Relaxed point defects in CuSCa2AlO3 (P4/nmm)

Each is one defect in a periodic cell, named by the atoms that it adds and removes. Nearby atoms may have rearranged, and its site needn't be the most stable one. Unless it was free, the lattice is the bulk crystal's, which may come from another functional.

One Cu vacancy (Al16Ca32Cu15O48S16, charge -1), relaxed in r2SCAN:
127
Lattice="7.3698 7.3698 0 -7.3698 7.3698 0 0 0 15.0534" pbc="T T T"
Cu -0.894 0.926 0.021
Cu -4.605 4.646 0.016
Cu -0.926 4.611 0.016
Cu 2.758 4.572 0.013
Cu -0.95 8.286 0.024
Cu 2.762 8.294 0.015
Cu -0.923 11.976 0.016
S 0.924 0.923 1.524
S -2.762 4.607 1.505
S 0.916 4.609 1.503
S 4.609 4.609 1.504
S -2.766 8.293 1.523
S 0.928 8.291 1.503
S 4.6 8.292 1.5
S 0.919 11.974 1.503
Ca -0.913 2.752 2.874
Ca 2.765 6.443 2.879
Ca -4.606 6.467 2.855
Ca -0.928 6.46 2.874
Ca 6.455 6.46 2.873
Ca -4.606 10.114 2.855
Ca -0.927 10.122 2.873
Ca 2.763 10.139 2.88
O 0.921 2.763 4.394
O -4.606 4.608 4.39
O -0.921 4.607 4.39
O 2.764 4.603 4.389
O -6.45 6.449 4.393
O -2.763 6.449 4.394
O 0.923 6.45 4.392
O 4.605 6.449 4.393
O -4.606 8.291 4.402
O -0.916 8.291 4.412
O 2.764 8.291 4.389
O 6.444 8.291 4.412
O -2.763 10.133 4.393
O 0.923 10.133 4.393
O 4.605 10.133 4.393
O -0.921 11.976 4.389
Al 0.92 0.921 4.71
Al -2.764 4.607 4.711
Al 0.921 4.605 4.71
Al 4.606 4.605 4.71
Al -2.763 8.291 4.71
Al 0.924 8.291 4.718
Al 4.604 8.291 4.718
Al 0.921 11.976 4.71
Ca -0.92 2.766 6.266
Ca -0.922 6.447 6.265
Ca -4.606 6.455 6.263
Ca 2.763 6.451 6.267
Ca -4.605 10.127 6.263
Ca -0.924 10.136 6.265
Ca 2.765 10.131 6.267
Ca -0.918 13.816 6.266
O 0.921 0.923 6.509
O -2.765 4.608 6.509
O 0.923 4.606 6.508
O 4.605 4.609 6.508
O -2.763 8.29 6.51
O 0.928 8.293 6.513
O 4.6 8.29 6.513
O 0.923 11.973 6.508
O -0.922 2.76 8.543
O -4.606 6.448 8.542
O -0.919 6.451 8.542
O 2.763 6.455 8.538
O 6.448 6.45 8.543
O -4.606 10.132 8.542
O -0.92 10.13 8.543
O 2.764 10.126 8.538
Ca -2.76 4.609 8.786
Ca 0.917 4.603 8.785
Ca -6.44 8.292 8.787
Ca -2.772 8.289 8.788
Ca 0.924 8.292 8.783
Ca 4.603 8.289 8.783
Ca -2.76 11.975 8.786
Ca 0.918 11.976 8.786
Al -0.919 2.764 10.341
Al 2.764 2.764 10.341
Al -4.605 6.447 10.342
Al -0.922 6.449 10.34
Al 2.764 6.451 10.333
Al -0.922 10.133 10.341
Al 2.764 10.13 10.333
Al -0.92 13.818 10.341
O 2.764 4.611 10.639
O 2.764 11.97 10.639
O -0.918 0.921 10.663
O 0.922 2.764 10.657
O -0.921 4.606 10.663
O -6.448 6.447 10.657
O -2.763 6.447 10.657
O 0.922 6.45 10.658
O 4.606 6.449 10.66
O -4.605 8.291 10.653
O -0.923 8.291 10.662
O 2.764 8.291 10.662
O -2.764 10.134 10.656
O 0.922 10.132 10.66
O 4.606 10.132 10.659
O -0.921 11.975 10.663
Ca -2.775 4.612 12.178
Ca 0.932 4.599 12.178
Ca 4.596 4.598 12.178
Ca -6.428 8.291 12.194
Ca -2.781 8.291 12.194
Ca 0.916 8.29 12.172
Ca 4.611 8.291 12.173
Ca 0.932 11.983 12.179
S -0.919 2.769 13.55
S 2.764 2.769 13.523
S -4.608 6.441 13.524
S -0.927 6.446 13.549
S 2.763 10.129 13.549
S -0.919 13.815 13.55
S 2.762 6.456 13.55
S -0.923 10.134 13.552
Cu 1.003 2.677 15.035
Cu -2.762 2.778 15.033
Cu 0.911 6.446 15.033
Cu 4.611 6.442 15.036
Cu -6.372 6.538 15.036
Cu -2.849 6.539 15.037
Cu -2.844 10.05 15.037
Cu 0.92 10.137 15.035

One Al vacancy (Al15Ca32Cu16O48S16, charge -3), loosely relaxed in r2SCAN:
127
Lattice="7.3698 7.3698 0 -7.3698 7.3698 0 0 0 15.0534" pbc="T T T"
Cu -4.598 4.609 0.024
Cu -0.925 4.604 0.02
Cu 2.769 4.597 0.023
Cu -4.605 8.292 0.002
Cu 6.445 8.284 0.004
Cu -0.926 11.982 0.019
S 0.921 0.92 1.449
S -2.761 4.607 1.481
S 0.922 4.607 1.467
S 4.608 4.607 1.48
S -2.759 8.292 1.46
S 0.922 8.292 1.46
S 4.602 8.292 1.461
S 0.921 11.973 1.466
Ca -0.943 6.428 2.891
Ca 2.786 6.427 2.89
Ca -0.943 10.155 2.89
Ca 2.787 10.156 2.89
Ca -0.842 2.685 3.028
Ca 2.686 2.685 3.028
Ca -4.683 6.527 3.028
Ca 6.527 6.527 3.028
O 0.92 6.47 4.332
O -0.899 8.292 4.332
O 2.743 8.291 4.331
O 0.923 10.113 4.33
O 0.923 2.929 4.415
O -0.938 4.641 4.396
O 2.78 4.642 4.399
O -2.727 6.432 4.399
O 4.571 6.431 4.397
O -4.44 8.291 4.415
O 6.284 8.291 4.417
O 4.571 10.149 4.396
O -2.729 10.15 4.397
O -0.938 11.94 4.397
O 2.781 11.941 4.399
O 0.922 13.653 4.414
Al 0.921 4.673 4.733
Al -2.696 8.291 4.733
Al 0.922 8.292 4.702
Al 4.54 8.291 4.732
Al 0.921 11.909 4.733
Al -2.763 4.605 4.752
Al 4.607 4.606 4.752
Ca -0.709 2.556 6.152
Ca -4.817 6.663 6.151
Ca -4.818 9.919 6.153
Ca -0.71 14.027 6.151
Ca -0.961 6.405 6.277
Ca 2.804 6.411 6.277
Ca -0.961 10.176 6.278
Ca 2.804 10.171 6.278
O -2.763 4.603 6.53
O 4.603 4.604 6.53
O 0.922 4.732 6.529
O -2.635 8.291 6.529
O 0.92 8.292 6.491
O 4.482 8.292 6.528
O 0.924 11.849 6.529
O 0.919 0.92 6.727
O -0.925 2.768 8.547
O 2.768 2.767 8.547
O -4.599 6.443 8.547
O 6.444 6.443 8.547
O -0.923 6.447 8.556
O 2.766 6.446 8.556
O -0.92 10.134 8.556
O 2.763 10.133 8.556
Ca -2.763 4.605 8.724
Ca 0.92 4.585 8.746
Ca -2.785 8.291 8.746
Ca 0.923 8.29 8.738
Ca 4.625 8.291 8.746
Ca -2.762 11.975 8.725
Ca 0.922 11.996 8.745
Ca -6.446 8.291 8.861
Al -0.926 2.768 10.331
Al -4.6 6.442 10.331
Al -0.921 6.448 10.338
Al 2.765 6.448 10.338
Al -4.6 10.138 10.331
Al -0.921 10.134 10.339
Al 2.765 10.134 10.338
Al -0.926 13.812 10.331
O -0.921 0.92 10.677
O 0.922 2.764 10.678
O -0.92 4.607 10.673
O 2.764 4.607 10.672
O -6.448 6.447 10.677
O -2.761 6.449 10.673
O 0.922 6.448 10.667
O 4.605 6.449 10.673
O -4.604 8.29 10.679
O -0.92 8.291 10.667
O 2.764 8.291 10.668
O -2.762 10.132 10.673
O 0.922 10.133 10.667
O 4.605 10.132 10.673
O -0.919 11.974 10.674
O 2.764 11.974 10.673
Ca -2.763 4.606 12.158
Ca 0.921 4.604 12.16
Ca -6.448 8.29 12.175
Ca -2.765 8.29 12.16
Ca 0.922 8.29 12.154
Ca 4.608 8.29 12.16
Ca -2.763 11.975 12.158
Ca 0.922 11.977 12.16
S -0.923 2.767 13.522
S 2.765 2.767 13.52
S -4.604 6.442 13.522
S -0.921 6.445 13.516
S 2.764 6.444 13.519
S -0.921 10.135 13.519
S 2.764 10.138 13.517
S -0.923 13.812 13.519
Cu -2.762 2.772 15.037
Cu 0.922 2.763 15.03
Cu -2.763 6.443 15.038
Cu 0.919 6.445 15.025
Cu 4.61 6.442 15.039
Cu -0.919 8.287 15.048
Cu 2.763 8.294 15.045
Cu -2.767 10.141 15.036
Cu 0.923 10.137 15.025
Cu 0.918 13.816 15.029

One interstitial O atom (Al16Ca32Cu16O49S16, charge -2), loosely relaxed in r2SCAN:
129
Lattice="7.3698 7.3698 0 -7.3698 7.3698 0 0 0 15.0534" pbc="T T T"
Cu -0.913 0.92 0.03
Cu -0.924 4.609 0.014
Cu -4.608 8.293 0.012
Cu -0.926 8.286 0.03
Cu 2.761 8.293 0.01
Cu -0.923 11.977 0.014
S -2.772 4.619 1.493
S 0.929 4.596 1.489
S -6.434 8.292 1.508
S -2.778 8.29 1.504
S 0.929 8.291 1.482
S 4.597 8.293 1.478
S -2.772 11.964 1.491
S 0.932 11.989 1.488
Ca -0.937 2.776 2.867
Ca -0.908 6.436 2.867
Ca 2.765 6.423 2.873
Ca 6.433 6.437 2.867
Ca -0.906 10.146 2.866
Ca 2.765 10.158 2.874
Ca -4.606 6.487 2.951
Ca -4.605 10.098 2.953
O -0.851 8.291 4.196
O 6.377 8.291 4.195
O 2.763 8.291 4.291
O 0.892 2.753 4.37
O -4.606 4.632 4.364
O -0.922 4.607 4.36
O 2.764 4.583 4.366
O 0.945 6.432 4.378
O 4.582 6.431 4.379
O -2.736 6.462 4.374
O -2.734 10.122 4.373
O 0.946 10.151 4.377
O 4.581 10.151 4.381
O -0.92 11.977 4.359
O 0.892 13.832 4.376
O -4.608 8.291 4.512
Al 0.838 0.924 4.731
Al -2.766 4.626 4.714
Al 0.923 4.588 4.714
Al -2.682 8.292 4.731
Al 0.94 8.291 4.662
Al 4.587 8.291 4.662
Al -2.765 11.957 4.714
Al 0.923 11.995 4.714
Ca -0.977 2.776 6.274
Ca -0.863 6.437 6.273
Ca 6.392 6.441 6.273
Ca 2.763 6.453 6.276
Ca -0.863 10.146 6.273
Ca 2.762 10.127 6.278
O 0.388 0.925 6.438
Ca -4.604 6.456 6.405
O -2.229 8.293 6.437
Ca -4.609 10.121 6.402
O -2.752 4.583 6.499
O 0.906 4.631 6.499
O 4.622 4.635 6.498
O 0.985 8.29 6.466
O 4.542 8.289 6.467
O 0.91 11.949 6.499
O -4.605 8.289 7.531
O -0.949 2.778 8.552
O 2.763 3.299 8.613
O -4.609 5.91 8.615
O -0.896 6.436 8.551
O 6.423 6.433 8.552
O 2.764 6.515 8.585
O -0.895 10.146 8.552
O 2.764 10.066 8.586
Ca -6.442 8.289 8.651
Ca -2.769 8.293 8.652
Ca -2.755 4.547 8.778
Ca 0.912 4.664 8.776
Ca 4.614 4.662 8.777
Ca 0.928 8.29 8.774
Ca 4.601 8.293 8.775
Ca 0.912 11.917 8.777
Al -0.902 2.762 10.337
Al 2.764 2.846 10.319
Al -4.607 6.365 10.32
Al -0.941 6.45 10.336
Al -0.94 10.131 10.337
Al -0.902 13.82 10.337
Al 2.763 6.467 10.389
Al 2.764 10.114 10.391
O -4.607 8.291 10.542
O -0.897 0.921 10.687
O 0.933 2.793 10.675
O -0.921 4.606 10.69
O -2.777 6.419 10.676
O 0.903 6.472 10.671
O 4.624 6.471 10.67
O -0.946 8.29 10.687
O 0.904 10.108 10.672
O 4.624 10.109 10.674
O -2.776 10.162 10.677
O -0.922 11.975 10.689
O 0.933 13.789 10.679
O 2.764 8.29 10.762
O 2.764 4.677 10.858
O 2.763 11.904 10.859
Ca -6.413 8.291 12.099
Ca -2.801 8.291 12.098
Ca -2.751 4.591 12.184
Ca 0.907 4.62 12.184
Ca 4.619 4.619 12.185
Ca 0.895 8.29 12.177
Ca 4.633 8.291 12.178
Ca 0.908 11.96 12.185
S -4.605 6.464 13.543
S -4.609 10.116 13.54
S -0.91 2.757 13.559
S -0.934 6.454 13.555
S 2.763 6.458 13.569
S -0.933 10.125 13.561
S 2.764 10.123 13.566
S -0.911 13.825 13.557
Cu -2.759 2.775 15.033
Cu 0.93 2.754 15.037
Cu -4.601 4.608 15.044
Cu 2.765 4.596 15.044
Cu 0.91 6.444 15.033
Cu 4.613 6.442 15.037
Cu -6.44 6.463 15.033
Cu -2.771 6.456 15.035
Cu -2.778 10.124 15.033
Cu 0.917 10.137 15.036

One interstitial S atom (Al16Ca32Cu16O48S17, charge -2), loosely relaxed in r2SCAN:
129
Lattice="7.3698 7.3698 0 -7.3698 7.3698 0 0 0 15.0534" pbc="T T T"
Cu -2.754 2.769 0.024
Cu -4.601 4.627 0.032
Cu 2.763 8.276 0.033
Cu 0.914 10.131 0.022
Cu -0.846 0.959 0.105
Cu -0.837 4.56 0.107
Cu 0.876 6.431 0.096
Cu 4.644 6.42 0.099
Cu -2.71 6.462 0.094
Cu -1.012 8.34 0.104
Cu -1.016 11.918 0.106
Cu 0.861 13.82 0.089
S 2.767 2.776 0.519
S -2.777 4.58 1.52
S 0.932 8.318 1.516
S 4.593 8.317 1.516
S 0.935 11.945 1.516
S 0.787 4.77 1.766
S 4.738 4.767 1.771
S -6.576 8.127 1.752
S -2.638 8.128 1.76
Ca -0.898 2.764 2.913
Ca -4.606 6.448 2.924
Ca 2.763 6.446 2.92
Ca -0.946 10.134 2.914
Ca 2.763 10.133 2.895
Ca -0.925 6.45 2.996
Ca -0.921 13.817 2.996
Ca 2.764 2.767 3.07
O -2.762 2.763 4.373
O 2.763 8.3 4.388
O 0.917 10.133 4.375
O 2.763 11.965 4.389
O 0.91 2.764 4.471
O -0.937 4.601 4.496
O 2.763 4.624 4.475
O -2.773 6.426 4.508
O 0.926 6.471 4.504
O 4.599 6.472 4.507
O -4.607 8.275 4.471
O -0.91 8.296 4.494
O 6.436 8.297 4.491
O -2.753 10.134 4.473
O -0.907 11.971 4.499
O 0.929 13.797 4.503
Al -2.778 4.585 4.753
Al 0.911 4.619 4.755
Al 4.614 4.62 4.755
Al -6.456 8.28 4.756
Al -2.757 8.279 4.757
Al 0.932 8.311 4.753
Al 4.593 8.312 4.752
Al 0.933 11.956 4.754
Ca -0.936 2.765 6.274
Ca 2.764 2.765 6.304
Ca -4.609 6.429 6.272
Ca -0.922 6.446 6.278
Ca 6.45 6.449 6.278
Ca 2.762 6.47 6.269
Ca -0.91 10.134 6.274
Ca 2.763 10.131 6.321
O 0.919 0.924 6.55
O -2.82 4.537 6.536
O 0.971 8.36 6.535
O 4.555 8.359 6.534
O 0.976 11.907 6.536
O 0.918 4.604 6.551
O 4.606 4.608 6.551
O -2.764 8.29 6.551
O -1.053 2.763 8.521
O 2.762 2.763 8.523
O -4.609 6.295 8.514
O -0.922 6.447 8.522
O 6.452 6.451 8.522
O 2.76 6.605 8.511
O -0.791 10.134 8.519
O 2.765 10.134 8.595
Ca 0.938 0.943 8.782
Ca -2.782 4.585 8.768
Ca 0.935 4.583 8.782
Ca 4.592 4.591 8.783
Ca -2.782 8.304 8.783
Ca 0.936 8.318 8.766
Ca 4.59 8.313 8.767
Ca 0.937 11.95 8.768
Al -0.953 2.764 10.3
Al 2.764 2.765 10.349
Al -4.607 6.405 10.289
Al -0.923 6.449 10.299
Al 6.449 6.45 10.298
Al 2.763 6.494 10.286
Al -0.889 10.134 10.299
Al 2.763 10.134 10.385
O 0.866 2.765 10.491
O 2.763 4.675 10.47
O -4.607 8.225 10.474
O -2.708 10.135 10.483
O -0.93 4.613 10.642
O -2.76 6.428 10.637
O 0.915 6.469 10.633
O 4.611 6.471 10.632
O -0.915 8.285 10.642
O 6.444 8.286 10.644
O -0.913 11.984 10.641
O 0.917 13.8 10.637
O 2.762 8.302 10.718
O 0.924 10.134 10.713
O 4.603 10.134 10.711
O 2.763 11.967 10.721
Ca 0.914 4.637 12.074
Ca 4.613 4.642 12.067
Ca -6.45 8.261 12.08
Ca -2.761 8.255 12.074
Ca -2.751 4.622 12.177
Ca 0.904 8.28 12.174
Ca 4.621 8.279 12.174
Ca 0.906 11.99 12.177
S 2.766 2.766 12.677
S -0.984 2.764 13.509
S -4.607 6.406 13.526
S 2.761 6.515 13.513
S -0.861 10.132 13.51
S -0.92 6.448 13.576
S 6.445 6.447 13.575
S 2.767 10.138 13.562
Cu 0.904 2.756 14.51
Cu -2.772 10.131 14.459
Cu 2.757 4.773 14.751
Cu -4.616 8.097 14.867

One interstitial S atom (Al16Ca32Cu16O48S17, charge -1, atomic moments summing to 0.8 μB), relaxed in r2SCAN:
129
Lattice="7.3698 7.3698 0 -7.3698 7.3698 0 0 0 15.0534" pbc="T T T"
Cu -4.606 4.647 0.02
Cu -2.672 6.405 0.014
Cu 4.781 6.54 0.039
Cu 0.744 6.551 0.04
Cu 2.761 8.208 0.03
Cu 0.932 10.133 0.032
Cu 4.59 10.137 0.03
Cu 0.823 13.769 0.014
Cu -0.794 1.027 0.099
Cu -0.818 4.508 0.103
Cu -1.054 8.401 0.101
Cu -1.031 11.872 0.103
Cu -4.612 8.03 0.244
Cu 2.758 5.144 0.303
S 2.756 2.953 0.453
S -2.768 4.592 1.522
S 0.917 8.335 1.53
S 4.608 8.336 1.527
S 0.924 11.958 1.521
S 0.808 4.817 1.712
S 4.716 4.814 1.713
S -6.529 8.136 1.687
S -2.687 8.138 1.684
Ca -0.89 2.774 2.914
Ca -4.607 6.416 2.949
Ca -0.954 10.145 2.916
Ca 2.763 10.141 2.9
Ca -0.933 6.467 2.983
Ca 2.764 6.5 2.974
Ca 6.458 6.465 2.985
Ca -4.606 10.125 3.042
O -2.747 2.769 4.366
O 2.763 4.631 4.443
O -4.607 8.272 4.448
O 2.763 8.327 4.423
O 0.903 10.139 4.367
O 2.763 11.955 4.417
O -0.919 0.931 4.462
O 0.922 2.767 4.453
O -0.921 4.611 4.458
O -2.773 6.429 4.489
O 0.927 6.482 4.504
O 4.599 6.482 4.508
O -0.925 8.301 4.46
O -2.766 10.136 4.453
O -0.922 11.98 4.463
O 0.929 13.798 4.493
Al -2.763 4.586 4.748
Al 0.919 4.624 4.75
Al 4.607 4.623 4.75
Al -6.449 8.283 4.759
Al -2.764 8.283 4.759
Al 0.919 8.322 4.754
Al 4.608 8.323 4.755
Al 0.92 11.955 4.75
Ca -0.926 2.77 6.28
Ca 2.764 2.771 6.302
Ca -4.607 6.421 6.27
Ca -0.919 6.443 6.28
Ca 6.446 6.446 6.279
Ca 2.762 6.474 6.277
Ca -0.918 10.139 6.28
Ca 2.763 10.132 6.317
O 0.924 0.924 6.546
O -2.782 4.539 6.53
O 0.926 4.602 6.541
O 4.597 4.601 6.541
O -2.767 8.29 6.546
O 0.936 8.366 6.536
O 4.589 8.371 6.537
O 0.941 11.905 6.531
O -1.008 2.759 8.527
O 2.759 2.771 8.523
O -4.607 6.265 8.5
O -0.915 6.433 8.521
O 2.763 6.573 8.515
O -0.831 10.126 8.526
O -0.931 13.803 8.52
O 2.762 10.128 8.589
Ca 0.923 0.932 8.776
Ca -2.768 4.575 8.763
Ca 0.931 4.575 8.778
Ca -2.768 8.295 8.775
Ca 0.931 8.305 8.77
Ca 4.595 8.304 8.771
Ca -2.777 11.95 8.777
Ca 0.925 11.943 8.763
Al -0.944 2.754 10.309
Al -4.607 6.387 10.269
Al -0.914 6.431 10.298
Al 2.763 6.477 10.291
Al -4.607 10.114 10.338
Al -0.9 10.124 10.307
Al -0.928 13.801 10.297
Al 2.763 10.125 10.378
O 0.882 2.746 10.532
O 2.763 4.646 10.506
O -4.606 8.211 10.454
O -2.726 10.115 10.524
O -2.76 6.406 10.62
O 0.922 6.456 10.633
O 4.605 6.456 10.634
O -0.914 8.272 10.634
O 6.44 8.272 10.633
O -0.924 11.967 10.649
O 0.917 13.776 10.618
O -0.92 4.598 10.651
O 2.763 8.291 10.712
O 0.92 10.124 10.703
O 4.605 10.124 10.701
O 2.763 11.955 10.725
Ca -6.454 8.214 12.044
Ca -2.759 8.215 12.044
Ca 0.927 4.635 12.078
Ca 4.601 4.634 12.076
Ca -2.763 4.608 12.17
Ca 0.918 8.268 12.168
Ca 4.608 8.268 12.168
Ca 0.918 11.978 12.169
S -4.603 10.067 12.753
S -0.983 2.762 13.531
S -0.929 6.442 13.528
S 2.762 6.429 13.525
S -0.867 10.13 13.535
S -0.914 13.812 13.525
S -4.608 6.484 13.576
S 2.759 10.13 13.585
Cu 1.001 2.669 14.345
Cu -2.859 10.04 14.344

One interstitial S atom (Al16Ca32Cu16O48S17, charge -3, atomic moments summing to 0.5 μB), loosely relaxed in r2SCAN:
129
Lattice="7.3698 7.3698 0 -7.3698 7.3698 0 0 0 15.0534" pbc="T T T"
Cu -2.73 2.765 0.025
Cu -4.604 4.652 0.031
Cu 2.766 8.227 0.03
Cu 0.897 10.124 0.024
Cu -0.79 0.984 0.111
Cu -0.793 4.557 0.12
Cu 0.92 6.335 0.106
Cu 4.607 6.326 0.104
Cu -6.471 6.537 0.106
Cu -2.75 6.538 0.106
Cu -1.049 8.35 0.115
Cu -1.049 11.913 0.121
S 2.762 2.771 0.507
S -2.765 4.598 1.496
S 0.926 8.291 1.492
S 4.605 8.288 1.487
S 0.924 11.964 1.493
S 0.8 4.729 1.884
S 4.726 4.726 1.882
S -6.57 8.159 1.86
S -2.642 8.159 1.858
Ca -0.903 2.761 2.929
Ca 2.764 6.436 2.929
Ca -4.606 6.457 2.928
Ca -0.941 10.13 2.929
Ca 2.764 10.129 2.882
Ca -0.924 6.448 3.008
Ca -0.922 13.816 3.008
Ca 2.763 2.766 3.064
O 2.763 8.299 4.382
O 0.925 10.132 4.37
O 4.601 10.132 4.369
O 2.762 11.964 4.377
O 0.907 2.762 4.505
O -0.95 4.6 4.529
O 2.762 4.621 4.51
O -2.773 6.42 4.527
O 0.925 6.477 4.53
O 4.6 6.477 4.53
O -4.607 8.275 4.501
O -0.899 8.295 4.524
O 6.425 8.295 4.523
O -2.752 10.131 4.505
O -0.896 11.97 4.529
O 0.928 13.789 4.526
Al 0.908 4.618 4.749
Al 4.617 4.618 4.748
Al -2.786 4.582 4.762
Al -6.459 8.278 4.752
Al -2.756 8.278 4.753
Al 0.939 8.313 4.764
Al 4.586 8.313 4.764
Al 0.941 11.951 4.763
Ca -0.926 2.765 6.274
Ca 2.763 2.766 6.29
Ca -4.609 6.442 6.274
Ca -0.923 6.445 6.275
Ca 6.449 6.448 6.275
Ca 2.762 6.453 6.271
Ca -0.92 10.135 6.274
Ca 2.763 10.132 6.332
O -2.845 4.523 6.543
O 0.99 8.376 6.545
O 4.535 8.375 6.544
O 0.998 11.892 6.544
O 0.913 0.912 6.557
O 0.91 4.613 6.557
O 4.614 4.615 6.556
O -2.758 8.279 6.558
O -1.055 2.766 8.519
O 2.763 2.761 8.522
O -4.61 6.304 8.518
O -0.928 6.449 8.514
O 2.761 6.6 8.514
O -0.793 10.135 8.519
O -0.916 13.817 8.514
O 2.763 10.136 8.602
Ca 0.936 0.942 8.784
Ca -2.788 4.587 8.773
Ca 0.93 4.587 8.784
Ca 4.593 4.594 8.783
Ca -2.783 8.304 8.785
Ca 0.941 8.319 8.773
Ca 4.584 8.313 8.773
Ca 0.941 11.951 8.773
Al -0.955 2.766 10.299
Al 2.761 2.768 10.348
Al -4.608 6.411 10.296
Al -0.925 6.451 10.288
Al 2.763 6.491 10.292
Al 6.45 6.451 10.289
Al -0.891 10.136 10.298
Al 2.762 10.135 10.392
O 0.863 2.767 10.485
O 2.762 4.673 10.47
O -4.608 8.231 10.48
O -2.71 10.138 10.48
O -0.937 4.617 10.626
O -2.76 6.432 10.627
O 0.91 6.471 10.615
O 4.615 6.47 10.618
O -0.914 8.286 10.625
O 6.438 8.285 10.624
O -0.909 11.986 10.627
O 0.914 13.801 10.625
O 2.762 8.302 10.71
O 0.923 10.135 10.707
O 4.601 10.135 10.703
O 2.762 11.969 10.714
Ca 4.634 4.65 12.078
Ca 0.89 4.651 12.077
Ca -6.476 8.255 12.08
Ca -2.741 8.257 12.08
Ca -2.747 4.623 12.178
Ca 0.9 8.276 12.175
Ca 4.625 8.277 12.175
Ca 0.901 11.993 12.179
S 2.763 2.772 12.678
S -0.997 2.764 13.468
S -4.607 6.381 13.477
S 2.759 6.528 13.454
S -0.848 10.13 13.472
S -0.926 6.455 13.585
S 6.45 6.45 13.585
S 2.767 10.133 13.571
Cu 0.911 2.782 14.446
Cu -2.758 10.156 14.448
Cu 2.757 4.668 14.511
Cu -4.612 8.214 14.583

One interstitial Ca atom (Al16Ca33Cu16O48S16, charge +2), loosely relaxed in r2SCAN:
129
Lattice="7.3698 7.3698 0 -7.3698 7.3698 0 0 0 15.0534" pbc="T T T"
Cu -4.611 8.304 0.014
Cu 2.762 8.323 0.015
S 0.913 0.938 1.485
S -2.81 4.631 1.515
S 0.892 4.629 1.461
S 4.627 4.63 1.464
S -2.765 8.308 1.481
S 0.913 8.322 1.485
S 4.606 8.321 1.482
S 0.958 11.999 1.511
Ca 2.757 2.831 2.816
Ca 2.757 6.43 2.816
Ca -4.613 6.519 2.811
Ca 2.757 10.111 2.811
Ca -0.972 2.827 2.852
Ca -0.972 6.434 2.852
Ca -0.884 10.197 2.851
Ca -0.884 13.803 2.852
O -0.929 0.944 4.291
O 0.883 2.823 4.295
O 0.883 6.438 4.297
O 4.628 6.438 4.295
O 2.756 8.237 4.305
O -0.93 8.316 4.291
O -4.614 8.394 4.304
O -2.741 10.194 4.295
O -0.967 4.631 4.416
O 2.755 4.63 4.375
O -6.39 6.473 4.405
O -2.839 6.474 4.406
O 0.979 10.157 4.403
O 4.533 10.156 4.405
O -0.892 12 4.416
Al 0.872 1.008 4.615
Al 0.872 8.254 4.615
Al 4.64 8.254 4.615
Al -2.731 8.378 4.615
Al 0.894 4.63 4.665
Al 4.616 4.631 4.664
Al -2.771 4.63 4.864
Al 0.911 12 4.865
O -4.614 4.629 5.041
Ca -4.614 6.934 6.07
Ca 2.756 9.696 6.07
Ca 2.752 2.883 6.23
Ca 2.756 6.378 6.23
Ca -0.87 2.804 6.286
Ca -0.871 6.46 6.285
Ca 6.381 6.457 6.286
Ca -0.987 10.172 6.287
O 0.904 1.049 6.426
O 0.904 8.214 6.426
O 4.607 8.211 6.426
O -2.765 8.423 6.427
O 0.944 4.632 6.477
O 4.564 4.629 6.476
O -2.503 4.629 6.661
O 0.645 12 6.662
Ca -4.613 4.63 7.509
O -4.613 6.739 8.36
O 2.754 9.891 8.361
O 2.755 2.82 8.546
O 2.756 6.441 8.546
O -0.825 2.78 8.594
O -0.826 6.481 8.593
O 6.336 6.482 8.593
O -1.033 10.149 8.594
Ca 0.928 1.006 8.736
Ca 0.927 8.258 8.735
Ca 4.582 8.256 8.736
Ca -2.786 8.373 8.737
Ca 1.01 4.628 8.793
Ca 4.501 4.632 8.793
Ca -2.311 4.631 8.949
Ca 0.451 12 8.949
O -4.615 4.63 9.988
Al -4.613 6.475 10.157
Al 2.756 10.155 10.159
Al -0.867 2.746 10.405
Al 2.756 2.77 10.358
Al -0.868 6.514 10.404
Al 2.756 6.492 10.358
Al 6.38 6.514 10.403
Al -0.991 10.116 10.405
O -2.769 2.853 10.614
O 2.756 4.631 10.649
O -2.77 6.407 10.615
O -4.613 8.279 10.606
O 2.756 8.352 10.608
O 0.912 10.222 10.614
O 0.913 13.778 10.613
O -0.929 0.945 10.728
O 0.948 2.758 10.725
O -0.85 4.63 10.714
O 0.948 6.503 10.724
O 4.564 6.502 10.724
O -0.929 8.315 10.729
O -2.807 10.129 10.724
O -1.006 12 10.715
Ca -2.723 4.63 12.206
Ca 0.956 4.63 12.205
Ca 4.558 4.63 12.205
Ca -6.418 8.272 12.168
Ca -2.809 8.272 12.169
Ca 0.952 8.359 12.17
Ca 4.561 8.359 12.169
Ca 0.867 12 12.205
S -0.935 2.785 13.535
S -4.613 6.432 13.503
S -0.934 6.475 13.536
S 6.451 6.476 13.535
S -0.919 10.155 13.537
S 2.759 10.196 13.504
S 2.758 2.764 13.555
S 2.758 6.496 13.555
Cu -0.919 0.944 15.05
Cu -2.774 2.792 15.022
Cu 0.916 2.785 15.022
Cu -4.604 4.629 15.042
Cu -0.943 4.628 15.031
Cu -6.443 6.471 15.022
Cu -2.774 6.465 15.022
Cu 0.916 6.473 15.021
Cu 4.608 6.47 15.022
Cu -0.919 8.313 15.049
Cu -2.763 10.159 15.021
Cu 0.929 10.159 15.022
Cu -0.906 12.002 15.03
Cu 2.766 4.628 15.052
